Relaxed structures: ScHfTi2Sb2

In ScHfTi2Sb2, one Ti atom in 10 was replaced by Mo or Ta. All runs used one cell of 30 atoms, in which the atoms and the lattice relaxed.

ScHfTi2Sb2 (I4mm), relaxed in PBEsol:
{"group": "I4mm", "cell": {"a": 3.946, "c": 15.32}, "sites": [["Hf", "2a", 0, 0, 0.6458], ["Sb", "2a", 0, 0, 0.1899], ["Sb", "2a", 0, 0, 0.4547], ["Sc", "2a", 0, 0, 0.0009], ["Ti", "4b", 0, 0.5, 0.3215]]}

ScHfTi2Sb2 (I4mm), relaxed in r2SCAN+D3(BJ):
{"group": "I4mm", "cell": {"a": 3.96, "c": 15.363}, "sites": [["Hf", "2a", 0, 0, 0.6458], ["Sb", "2a", 0, 0, 0.1898], ["Sb", "2a", 0, 0, 0.4549], ["Sc", "2a", 0, 0, 0.0008], ["Ti", "4b", 0, 0.5, 0.3215]]}

Mo substituting for Ti in ScHfTi2Sb2 (I4mm), 1 in 10, relaxed in r2SCAN:
30
Lattice="-3.9971 -7.997 0 7.9936 -3.9982 0 -1.9982 5.9976 7.6556" pbc="T T T"
Sc 0.003 -8.006 0.014
Sc 3.998 -7.996 0.013
Sc -0.002 -3.999 0.013
Sc 3.994 -3.989 0.014
Sc 0 0 0.013
Sb 2 -9.996 0.678
Sb -1.999 -6.005 0.687
Sb 1.998 -5.998 0.689
Sb 5.995 -5.99 0.687
Sb 1.997 -2 0.678
Ti 1.92 -8.019 2.74
Ti -4.01 -6.006 2.738
Ti -0.001 -5.977 2.741
Ti 3.998 -6.018 2.741
Ti -1.999 -3.999 2.746
Ti 2.076 -3.977 2.74
Ti 5.926 -3.972 2.738
Ti 0.013 -1.991 2.738
Mo 3.997 -1.999 2.734
Ti 2.067 -0.026 2.738
Sb 1.998 -5.998 4.751
Sb -2.001 -1.988 4.751
Sb 1.99 -1.999 4.769
Sb -1.99 1.999 4.769
Sb 2.001 1.988 4.751
Hf -3.992 -3.998 5.386
Hf -0.005 -3.999 5.386
Hf 3.992 -3.982 5.379
Hf 0 0 5.387
Hf 4.002 -0.016 5.379

Mo substituting for Ti in ScHfTi2Sb2 (I4mm), 1 in 10, relaxed in PBEsol:
30
Lattice="-3.9504 -7.9107 0 7.9003 -3.9551 0 -1.9749 5.9329 7.6082" pbc="T T T"
Sc 0.002 -7.918 0.006
Sc 3.952 -7.908 0.004
Sc -0.002 -3.957 0.004
Sc 3.948 -3.948 0.006
Sc 0 0 0.004
Sb 1.976 -9.887 0.679
Sb -1.976 -5.94 0.686
Sb 1.975 -5.933 0.689
Sb 5.926 -5.926 0.686
Sb 1.974 -1.978 0.679
Ti 1.902 -7.931 2.718
Ti 3.953 -5.951 2.719
Ti -3.961 -5.934 2.716
Ti -0.004 -5.915 2.719
Ti -1.975 -3.955 2.722
Ti 2.048 -3.934 2.718
Ti 5.865 -3.929 2.717
Ti 0.011 -1.977 2.716
Mo 3.95 -1.978 2.715
Ti 2.035 -0.026 2.717
Sb 1.975 -5.933 4.719
Sb -1.976 -1.968 4.719
Sb 1.967 -1.978 4.736
Sb -1.967 1.978 4.736
Sb 1.976 1.968 4.719
Hf -3.945 -3.953 5.369
Hf -0.005 -3.958 5.369
Hf 3.947 -3.942 5.361
Hf 0 0 5.369
Hf 3.954 -0.013 5.361

Mo substituting for Ti in ScHfTi2Sb2 (I4mm), 1 in 10, relaxed in r2SCAN+D3(BJ):
30
Lattice="-3.9656 -7.9354 0 7.9304 -3.9673 0 -1.9824 5.9513 7.6289" pbc="T T T"
Sc 0.002 -7.944 0.006
Sc 3.967 -7.933 0.006
Sc -0.003 -3.97 0.006
Sc 3.963 -3.959 0.006
Sc 0 0 0.004
Sb 1.985 -9.918 0.675
Sb -1.984 -5.959 0.685
Sb 1.982 -5.951 0.687
Sb 5.949 -5.944 0.685
Sb 1.98 -1.985 0.675
Ti 1.912 -7.956 2.727
Ti -3.98 -5.955 2.725
Ti 3.968 -5.964 2.728
Ti -0.003 -5.939 2.728
Ti -1.983 -3.968 2.732
Ti 2.053 -3.947 2.727
Ti 5.889 -3.941 2.725
Ti 0.014 -1.98 2.725
Mo 3.965 -1.984 2.722
Ti 2.042 -0.027 2.725
Sb 1.982 -5.951 4.733
Sb -1.984 -1.973 4.733
Sb 1.984 1.973 4.733
Sb 1.974 -1.984 4.753
Sb -1.974 1.984 4.753
Hf -3.959 -3.965 5.382
Hf -0.006 -3.97 5.382
Hf 3.961 -3.953 5.375
Hf 0 0 5.383
Hf 3.969 -0.014 5.375

Ta substituting for Ti in ScHfTi2Sb2 (I4mm), 1 in 10, relaxed in r2SCAN:
30
Lattice="-4.0125 -7.9708 0 8.0263 -3.986 0 -2.0069 5.9784 7.6884" pbc="T T T"
Sc 0.001 -7.985 0.011
Sc 4.025 -7.96 0.009
Sc -0.011 -3.996 0.009
Sc 4.013 -3.972 0.011
Sb 2.025 -9.959 0.672
Sb -2.008 -5.987 0.689
Sb 2.007 -5.978 0.695
Sb 6.022 -5.97 0.689
Sb 1.989 -1.997 0.672
Ti 2.005 -7.981 2.748
Ti -4.014 -5.968 2.748
Ti 2.009 -3.976 2.748
Ti 6.03 -3.963 2.747
Ti 0.001 -2.003 2.748
Ti 1.996 -0.023 2.747
Ti -0.008 -6.006 2.752
Ti 4.022 -5.95 2.752
Ti -2.006 -3.985 2.753
Ta 4.013 -1.993 2.754
Sb 2.007 -5.978 4.768
Sb -2.005 -1.98 4.772
Sb 1.98 -1.998 4.795
Sb -1.98 1.998 4.795
Sb 2.005 1.98 4.772
Hf -3.999 -3.973 5.417
Hf -0.013 -3.997 5.417
Hf 4.013 -3.964 5.408
Hf 0 0 5.43
Hf 4.013 -0.022 5.408
Sc 2.007 -5.978 7.687

Ta substituting for Ti in ScHfTi2Sb2 (I4mm), 1 in 10, relaxed in PBEsol:
30
Lattice="-3.9702 -7.8807 0 7.9411 -3.9407 0 -1.9855 5.9107 7.6384" pbc="T T T"
Sc 0.001 -7.895 0.004
Sc 3.983 -7.869 0.002
Sc -0.012 -3.952 0.002
Sc 3.97 -3.926 0.004
Sb 2.006 -9.847 0.671
Sb -1.987 -5.92 0.688
Sb 1.985 -5.911 0.695
Sb 5.958 -5.902 0.688
Sb 1.965 -1.975 0.671
Ti 1.987 -7.889 2.727
Ti -3.969 -5.899 2.726
Ti -0.009 -5.938 2.729
Ti 3.98 -5.884 2.729
Ti -1.985 -3.94 2.73
Ti 1.984 -3.932 2.727
Ti 5.97 -3.919 2.727
Ti -0.001 -1.982 2.726
Ta 3.971 -1.97 2.732
Ti 1.971 -0.022 2.727
Sb 1.985 -5.911 4.734
Sb -1.983 -1.958 4.739
Sb 1.983 1.958 4.739
Sb 1.957 -1.976 4.762
Sb -1.957 1.976 4.762
Hf -0.014 -3.953 5.395
Hf -3.957 -3.927 5.395
Hf 3.971 -3.921 5.387
Hf 0 0 5.409
Hf 3.97 -0.019 5.387
Sc 1.985 -5.911 7.626

Ta substituting for Ti in ScHfTi2Sb2 (I4mm), 1 in 10, relaxed in r2SCAN+D3(BJ):
30
Lattice="-3.9821 -7.9087 0 7.9654 -3.955 0 -1.9917 5.9318 7.6607" pbc="T T T"
Sc 0 -7.923 0.003
Sc 3.995 -7.898 0.002
Sc -0.012 -3.966 0.002
Sc 3.983 -3.941 0.003
Sb 2.01 -9.881 0.67
Sb -1.993 -5.941 0.687
Sb 1.992 -5.932 0.693
Sb 5.977 -5.923 0.687
Sb 1.973 -1.982 0.67
Ti 1.994 -7.917 2.735
Ti -0.009 -5.964 2.738
Ti -3.984 -5.918 2.734
Ti 3.992 -5.9 2.738
Ti -1.991 -3.954 2.739
Ti 1.989 -3.947 2.735
Ti 5.99 -3.933 2.735
Ti 0.002 -1.99 2.734
Ta 3.983 -1.977 2.741
Ti 1.976 -0.022 2.735
Sb 1.992 -5.932 4.75
Sb -1.989 -1.965 4.754
Sb 1.965 -1.983 4.777
Sb -1.965 1.983 4.777
Sb 1.989 1.965 4.754
Hf -0.013 -3.967 5.411
Hf -3.969 -3.942 5.411
Hf 3.983 -3.935 5.404
Hf 0 0 5.424
Hf 3.982 -0.02 5.404
Sc 1.992 -5.932 7.65
